Relaxed structures: I4/mcm RbN3(100) on P42/mnm SnO2(100)

2 cells of RbN3(100) on 6 of SnO2(100), with [010] along [001]; the film is strained by +2.5% and −3.1% in the plane and +0.5% along its normal. The learned potential PET-MAD placed the film on the substrate, for up to three pairs of terminations. DFT then relaxed up to 6 Å on each side of the interface, with the rest of the substrate held and the rest of the film rigid, and the same atoms of each slab alone.

The interface (72 N, 96 O, 24 Rb and 48 Sn atoms), relaxed in r2SCAN+rVV10:
240
Lattice="6.4097 0 0 0 14.2559 0 0 0 50.4" pbc="T T F"
O 3.204 1.725 6.51
O 6.409 1.725 6.51
O 3.204 6.477 6.51
O 6.409 6.477 6.51
O 3.204 11.229 6.51
O 6.409 11.229 6.51
Sn 1.601 2.321 7.545
Sn 4.806 2.321 7.545
Sn 1.601 7.073 7.545
Sn 4.806 7.073 7.545
Sn 1.601 11.825 7.545
Sn 4.806 11.825 7.545
O 0 3.425 8.404
O 3.205 3.425 8.404
O 0 8.177 8.404
O 3.205 8.177 8.404
O 0 12.929 8.404
O 3.205 12.929 8.404
O 1.601 0.973 9.062
O 4.806 0.973 9.062
O 1.601 5.725 9.062
O 4.806 5.725 9.062
O 1.601 10.477 9.062
O 4.806 10.477 9.062
Sn 3.203 0.005 9.946
Sn 6.408 0.005 9.946
Sn 3.203 4.757 9.946
Sn 6.408 4.757 9.946
Sn 3.203 9.509 9.946
Sn 6.408 9.509 9.946
O 1.601 3.822 10.854
O 4.806 3.822 10.854
O 1.601 8.574 10.854
O 4.806 8.574 10.854
O 1.601 13.326 10.854
O 4.806 13.326 10.854
O 0 1.451 11.406
O 3.205 1.451 11.406
O 0 6.203 11.406
O 3.205 6.203 11.406
O 0 10.955 11.406
O 3.205 10.955 11.406
Sn 1.602 2.376 12.318
Sn 4.807 2.376 12.318
Sn 1.602 7.128 12.318
Sn 4.807 7.128 12.318
Sn 1.602 11.88 12.318
Sn 4.807 11.88 12.318
O 0 3.299 13.242
O 3.205 3.299 13.242
O 0 8.052 13.242
O 3.205 8.052 13.242
O 0 12.803 13.242
O 3.205 12.803 13.242
O 1.602 0.923 13.771
O 4.807 0.923 13.771
O 1.602 5.676 13.771
O 4.807 5.676 13.771
O 1.602 10.427 13.771
O 4.807 10.427 13.771
Sn 0 0 14.694
Sn 3.205 0 14.694
Sn 0 4.752 14.694
Sn 3.205 4.752 14.694
Sn 0 9.504 14.694
Sn 3.205 9.504 14.694
O 1.602 3.828 15.618
O 4.807 3.828 15.618
O 1.602 8.58 15.618
O 4.807 8.58 15.618
O 1.602 13.332 15.618
O 4.807 13.332 15.618
O 0 1.452 16.147
O 3.205 1.452 16.147
O 0 6.204 16.147
O 3.205 6.204 16.147
O 0 10.956 16.147
O 3.205 10.956 16.147
Sn 1.602 2.376 17.07
Sn 4.807 2.376 17.07
Sn 1.602 7.128 17.07
Sn 4.807 7.128 17.07
Sn 1.602 11.88 17.07
Sn 4.807 11.88 17.07
O 0 3.299 17.994
O 3.205 3.299 17.994
O 0 8.052 17.994
O 3.205 8.052 17.994
O 0 12.803 17.994
O 3.205 12.803 17.994
O 1.602 0.923 18.523
O 4.807 0.923 18.523
O 1.602 5.676 18.523
O 4.807 5.676 18.523
O 1.602 10.427 18.523
O 4.807 10.427 18.523
Sn 0 0 19.446
Sn 3.205 0 19.446
Sn 0 4.752 19.446
Sn 3.205 4.752 19.446
Sn 0 9.504 19.446
Sn 3.205 9.504 19.446
O 1.61 3.821 20.355
O 4.801 3.819 20.353
O 1.609 8.573 20.361
O 4.801 8.577 20.364
O 1.608 13.335 20.366
O 4.802 13.332 20.358
O 0.003 1.425 20.915
O 3.204 1.451 20.893
O 3.209 6.2 20.909
O 6.409 6.175 20.93
O 0.002 10.942 20.915
O 3.201 10.97 20.887
Sn 1.625 2.373 21.808
Sn 4.79 2.371 21.803
Sn 1.624 7.132 21.825
Sn 4.789 7.133 21.828
Sn 1.621 11.893 21.822
Sn 4.786 11.884 21.808
O 0.003 3.32 22.623
O 3.211 3.354 22.75
O 0.002 8.071 22.658
O 6.398 12.827 22.665
O 3.205 8.104 22.779
O 3.214 12.871 22.766
O 4.792 1.022 23.328
O 1.618 10.534 23.325
O 4.787 10.524 23.321
O 1.606 1.036 23.351
O 1.622 5.783 23.357
O 4.811 5.783 23.37
Sn 0.016 4.672 24.057
Sn 6.401 9.478 24.056
Sn 6.406 14.212 24.084
Sn 3.233 4.707 24.333
Sn 3.2 14.245 24.342
Sn 3.203 9.492 24.362
O 1.519 4.01 25.198
O 4.941 3.962 25.206
O 1.48 8.836 25.227
O 4.913 8.783 25.22
O 1.507 13.485 25.192
O 4.911 13.651 25.304
N 3.399 11.153 25.845
N 2.993 1.521 26.008
N 3.289 6.091 26.09
Rb 6.344 6.856 26.904
N 2.972 11.486 26.887
N 3.62 1.443 27.006
N 2.919 5.571 27.091
Rb 0.233 3.15 27.406
Rb 0.053 10.211 27.591
Rb 0.177 13.748 27.599
N 2.252 8.373 27.879
N 2.591 11.88 27.922
N 4.213 1.407 28.013
N 2.537 5.105 28.086
N 3.383 8.406 28.151
N 4.518 8.424 28.498
N 5.669 4.966 29.591
N 1.009 1.403 29.728
N 5.652 12.116 29.814
N 0.753 9.037 30.235
N 0.069 4.935 30.445
N 0.133 1.411 30.517
Rb 3.332 3.245 30.48
Rb 3.335 13.882 30.503
Rb 3.144 6.783 30.603
Rb 3.292 10.327 30.576
N 0.114 12.174 30.605
N 6.269 8.741 30.927
N 5.668 1.417 31.301
N 0.879 4.9 31.3
N 0.985 12.232 31.392
N 5.367 8.453 31.634
N 2.424 1.411 32.883
N 4.117 4.975 32.883
N 2.424 8.539 32.883
N 4.117 12.102 32.883
N 3.27 1.411 33.71
Rb 0.065 3.193 33.71
N 3.27 4.975 33.709
Rb 0.065 6.756 33.709
N 3.27 8.538 33.71
Rb 0.065 10.321 33.71
N 3.27 12.102 33.709
Rb 0.065 13.884 33.709
N 4.116 1.41 34.536
N 2.424 4.975 34.536
N 4.116 8.538 34.536
N 2.424 12.103 34.536
N 0.912 1.411 36.026
N 5.629 4.975 36.026
N 0.912 8.539 36.026
N 5.629 12.102 36.026
N 0.066 1.411 36.853
Rb 3.27 3.192 36.852
N 0.065 4.974 36.853
Rb 3.27 6.757 36.853
N 0.066 8.539 36.853
Rb 3.27 10.32 36.852
N 0.065 12.102 36.853
Rb 3.27 13.885 36.853
N 5.629 1.411 37.679
N 0.911 4.974 37.679
N 5.629 8.539 37.679
N 0.911 12.102 37.679
N 2.424 1.411 39.169
N 4.117 4.975 39.169
N 2.424 8.539 39.169
N 4.117 12.102 39.169
N 3.262 1.406 39.992
Rb 0.062 3.189 40.043
N 3.279 4.969 39.992
Rb 0.065 6.753 40.038
N 3.262 8.534 39.992
Rb 0.062 10.317 40.043
N 3.279 12.097 39.992
Rb 0.065 13.881 40.038
N 4.101 1.401 40.815
N 2.439 4.963 40.815
N 4.101 8.529 40.815
N 2.439 12.091 40.815
N 0.984 1.402 42.415
N 5.571 4.975 42.407
N 0.984 8.53 42.415
N 5.571 12.103 42.407
N 0.034 1.398 43.122
Rb 3.276 3.183 43.11
N 0.105 4.965 43.122
Rb 3.268 6.745 43.114
N 0.034 8.526 43.122
Rb 3.276 10.311 43.11
N 0.105 12.093 43.122
Rb 3.268 13.873 43.114
N 5.503 1.397 43.812
N 1.039 4.956 43.822
N 5.503 8.525 43.812
N 1.039 12.084 43.822

The strained slab of I4/mcm RbN3(100) alone (72 N and 24 Rb atoms), relaxed in r2SCAN+rVV10:
96
Lattice="6.4097 0 0 0 14.2559 0 0 0 30.24" pbc="T T F"
N 2.292 1.388 6.591
N 4.276 4.95 6.587
N 2.292 8.518 6.591
N 4.274 12.078 6.588
N 3.232 1.389 7.284
Rb 0.081 3.172 7.335
N 3.337 4.954 7.282
Rb 0.078 6.736 7.332
N 3.232 8.518 7.284
Rb 0.08 10.3 7.336
N 3.336 12.082 7.282
Rb 0.076 13.864 7.332
N 4.185 1.391 7.992
N 2.386 4.957 7.991
N 4.185 8.518 7.992
N 2.385 12.085 7.992
N 0.906 1.39 9.618
N 5.659 4.955 9.617
N 0.906 8.517 9.618
N 5.658 12.083 9.617
N 0.054 1.392 10.431
Rb 3.282 3.174 10.362
N 0.101 4.956 10.43
Rb 3.283 6.738 10.363
N 0.054 8.519 10.431
Rb 3.281 10.302 10.362
N 0.1 12.084 10.43
Rb 3.282 13.866 10.363
N 5.612 1.394 11.242
N 0.953 4.957 11.241
N 5.612 8.522 11.242
N 0.953 12.085 11.241
N 2.436 1.393 12.723
N 4.128 4.957 12.722
N 2.436 8.521 12.723
N 4.128 12.085 12.722
N 3.281 1.393 13.55
Rb 0.076 3.175 13.55
N 3.282 4.957 13.549
Rb 0.077 6.738 13.549
N 3.281 8.52 13.55
Rb 0.076 10.303 13.55
N 3.282 12.085 13.549
Rb 0.077 13.866 13.549
N 4.128 1.392 14.376
N 2.436 4.957 14.376
N 4.128 8.52 14.376
N 2.436 12.085 14.376
N 0.923 1.393 15.866
N 5.64 4.957 15.866
N 0.923 8.521 15.866
N 5.64 12.085 15.866
N 0.077 1.393 16.692
Rb 3.282 3.174 16.692
N 0.077 4.956 16.693
Rb 3.281 6.739 16.693
N 0.077 8.521 16.692
Rb 3.282 10.302 16.692
N 0.077 12.084 16.693
Rb 3.281 13.867 16.693
N 5.641 1.393 17.519
N 0.923 4.956 17.519
N 5.641 8.521 17.519
N 0.923 12.084 17.519
N 2.436 1.393 19.009
N 4.128 4.957 19.009
N 2.436 8.521 19.009
N 4.128 12.085 19.009
N 3.274 1.388 19.832
N 3.29 4.951 19.832
N 3.274 8.516 19.832
N 3.29 12.079 19.832
Rb 0.074 3.171 19.883
Rb 0.077 6.735 19.878
Rb 0.074 10.299 19.883
Rb 0.077 13.863 19.878
N 4.113 1.383 20.655
N 2.451 4.945 20.655
N 4.113 8.511 20.655
N 2.451 12.073 20.655
N 5.582 4.957 22.247
N 5.582 12.085 22.247
N 0.995 1.384 22.255
N 0.995 8.511 22.255
Rb 3.288 3.165 22.95
Rb 3.288 10.293 22.95
N 0.045 1.38 22.961
N 0.117 4.947 22.962
Rb 3.28 6.728 22.954
N 0.045 8.508 22.961
N 0.117 12.075 22.962
Rb 3.28 13.855 22.954
N 5.514 1.379 23.651
N 1.05 4.938 23.662
N 5.514 8.507 23.651
N 1.05 12.066 23.662
